Relaxed point defects in Rh2Pt (Pnma)

Each is one defect in a periodic cell, named by the atoms that it adds and removes. Nearby atoms may have rearranged, and its site needn't be the most stable one. Unless it was free, the lattice is the bulk crystal's, which may come from another functional.

Lu in place of one Rh atom (LuPt16Rh31), relaxed in r2SCAN:
48
Lattice="-5.4418 -7.6913 0 5.4418 -7.6913 0 5.4418 0 8.1613" pbc="T T T"
Rh 0.672 -14.421 0.628
Pt -2.03 -10.572 0.73
Rh 0.674 -10.578 0.679
Pt 3.412 -10.579 0.73
Pt -2.025 -6.73 0.683
Rh 0.676 -6.73 0.727
Pt 3.406 -6.73 0.688
Rh 0.674 -2.882 0.679
Rh -0.682 -12.501 2.013
Rh -0.673 -8.639 2.027
Rh 4.76 -8.65 2.013
Rh -0.673 -4.821 2.027
Rh 2.044 -12.508 2.051
Rh -3.398 -8.644 2.051
Rh 2.044 -8.646 2.068
Rh 2.044 -4.813 2.068
Pt 6.127 -6.73 3.345
Pt 0.685 -10.573 3.376
Rh 3.389 -10.582 3.375
Rh -2.052 -6.73 3.419
Pt 0.69 -6.73 3.436
Rh 3.392 -6.73 3.414
Pt 0.685 -2.887 3.376
Rh 3.389 -2.878 3.375
Rh 2.064 -12.473 4.733
Rh 7.506 -8.678 4.733
Pt 4.75 -12.486 4.781
Pt -0.691 -8.665 4.781
Rh 2.049 -8.666 4.754
Pt 4.736 -8.678 4.757
Rh 2.049 -4.794 4.754
Pt 4.736 -4.782 4.757
Rh 3.442 -14.421 6.097
Rh 3.398 -10.576 6.102
Rh 6.119 -10.566 6.141
Rh 3.353 -6.73 6.089
Lu 6.118 -6.73 6.132
Rh 3.398 -2.884 6.102
Rh 6.119 -2.894 6.141
Rh 0.677 -6.73 6.15
Rh 4.768 -12.485 7.49
Pt 2.038 -8.664 7.463
Rh 4.755 -8.683 7.508
Pt 7.491 -8.68 7.482
Pt 2.038 -4.795 7.463
Rh 4.755 -4.777 7.508
Pt 7.491 -4.78 7.482
Rh 4.768 -0.974 7.49

Lu in place of one Pt atom (LuPt15Rh32), relaxed in r2SCAN:
48
Lattice="-5.4418 -7.6913 0 5.4418 -7.6913 0 5.4418 0 8.1613" pbc="T T T"
Rh 0.674 -14.421 0.647
Pt -2.034 -10.578 0.661
Rh 0.672 -10.577 0.668
Pt 3.408 -10.573 0.661
Pt -2.041 -6.73 0.71
Rh 0.669 -6.73 0.723
Pt 3.416 -6.73 0.71
Rh 0.672 -2.882 0.668
Rh -0.685 -12.482 2.004
Rh 2.06 -12.472 2.047
Rh -0.682 -8.66 2.02
Rh 4.757 -8.669 2.004
Rh -0.682 -4.799 2.02
Rh 2.06 -0.988 2.047
Rh 2.052 -8.661 2.067
Rh 2.052 -4.798 2.067
Pt 0.689 -10.586 3.383
Rh 3.396 -10.577 3.404
Rh -2.025 -6.73 3.411
Pt 0.691 -6.73 3.383
Rh 3.377 -6.73 3.412
Lu 6.134 -6.73 3.387
Pt 0.689 -2.874 3.383
Rh 3.396 -2.883 3.404
Rh 2.061 -12.476 4.769
Pt 4.751 -12.489 4.773
Pt -0.691 -8.662 4.773
Rh 2.052 -8.665 4.752
Pt 4.747 -8.664 4.788
Rh 7.503 -8.675 4.769
Rh 2.052 -4.795 4.752
Pt 4.747 -4.796 4.788
Rh 3.389 -14.421 6.086
Rh 3.394 -10.577 6.134
Rh 6.115 -10.574 6.15
Rh 0.676 -6.73 6.091
Rh 3.402 -6.73 6.091
Rh 3.394 -2.883 6.134
Rh 6.115 -2.885 6.15
Rh 6.118 -6.73 6.171
Rh 4.768 -12.51 7.483
Pt 2.028 -8.641 7.459
Rh 4.763 -8.647 7.492
Pt 7.469 -8.639 7.474
Pt 2.028 -4.819 7.459
Rh 4.763 -4.812 7.492
Pt 7.469 -4.821 7.474
Rh 4.768 -0.95 7.483

One Rh vacancy (Pt16Rh31), relaxed in r2SCAN:
47
Lattice="-5.4418 -7.6913 0 5.4418 -7.6913 0 5.4418 0 8.1613" pbc="T T T"
Pt -2.036 -10.576 0.692
Rh 0.67 -10.591 0.672
Pt 3.406 -10.575 0.692
Pt -2.077 -6.73 0.699
Rh 0.669 -6.73 0.671
Pt 3.46 -6.73 0.698
Rh 0.67 -2.869 0.672
Rh -0.654 -12.527 1.994
Rh 2.021 -12.522 2.043
Rh -0.689 -8.654 2.008
Rh 4.788 -8.624 1.994
Rh -0.689 -4.806 2.008
Rh 2.021 -0.938 2.043
Rh 2.053 -8.652 2.058
Rh 2.053 -4.808 2.058
Pt 6.125 -6.73 3.322
Pt 0.688 -10.58 3.382
Rh 3.394 -10.578 3.407
Rh -2.062 -6.73 3.395
Pt 0.688 -6.73 3.371
Rh 3.403 -6.73 3.395
Pt 0.688 -2.88 3.382
Rh 3.394 -2.881 3.407
Rh 2.05 -12.502 4.75
Rh 7.492 -8.649 4.75
Pt 4.758 -12.505 4.78
Rh 2.054 -8.655 4.765
Pt -0.684 -8.646 4.78
Pt 4.757 -8.649 4.772
Rh 2.054 -4.805 4.765
Pt 4.757 -4.811 4.772
Rh 3.407 -14.421 6.112
Rh 3.405 -10.581 6.1
Rh 6.125 -10.586 6.146
Rh 3.387 -6.73 6.11
Rh 3.405 -2.879 6.1
Rh 6.125 -2.874 6.146
Rh 0.672 -6.73 6.184
Rh 6.117 -6.73 6.158
Rh 4.792 -12.536 7.512
Rh 4.755 -8.658 7.492
Pt 7.482 -8.652 7.472
Pt 2.003 -8.612 7.495
Pt 2.003 -4.847 7.495
Rh 4.755 -4.802 7.492
Pt 7.482 -4.808 7.472
Rh 4.792 -0.924 7.512

One Pt vacancy (Pt15Rh32), relaxed in r2SCAN:
47
Lattice="-5.4418 -7.6913 0 5.4418 -7.6913 0 5.4418 0 8.1613" pbc="T T T"
Rh 0.677 -14.421 0.75
Pt -2.035 -10.577 0.696
Rh 0.671 -10.584 0.672
Pt 3.406 -10.574 0.696
Pt -2.04 -6.73 0.708
Rh 0.671 -6.73 0.685
Pt 3.418 -6.73 0.708
Rh 0.671 -2.876 0.672
Rh -0.687 -8.656 2.024
Rh 4.794 -8.611 2.046
Rh -0.687 -4.803 2.024
Rh 4.794 -4.848 2.046
Rh 2.011 -12.546 2.095
Rh 2.055 -8.657 2.073
Rh 2.055 -4.803 2.073
Rh 2.011 -0.914 2.095
Pt 0.69 -10.591 3.385
Rh 3.397 -10.576 3.41
Rh -2.111 -6.73 3.409
Pt 0.69 -6.73 3.386
Rh 3.437 -6.73 3.407
Pt 0.69 -2.869 3.385
Rh 3.397 -2.884 3.41
Rh 2.021 -12.548 4.72
Rh 2.066 -8.661 4.749
Pt 4.79 -8.601 4.737
Rh 7.463 -8.603 4.72
Pt 4.79 -4.859 4.737
Rh 2.066 -4.799 4.749
Pt 4.748 -12.497 4.769
Pt -0.694 -8.654 4.769
Rh 3.392 -14.421 6.086
Rh 3.393 -10.581 6.1
Rh 6.115 -10.564 6.14
Rh 0.68 -6.73 6.135
Rh 3.41 -6.73 6.087
Rh 6.125 -6.73 6.09
Rh 3.393 -2.879 6.1
Rh 6.115 -2.896 6.14
Rh 4.769 -12.502 7.496
Rh 4.764 -8.655 7.475
Pt 2.03 -8.647 7.473
Pt 7.471 -8.645 7.46
Pt 2.03 -4.813 7.473
Rh 4.764 -4.805 7.475
Pt 7.471 -4.815 7.46
Rh 4.769 -0.957 7.496
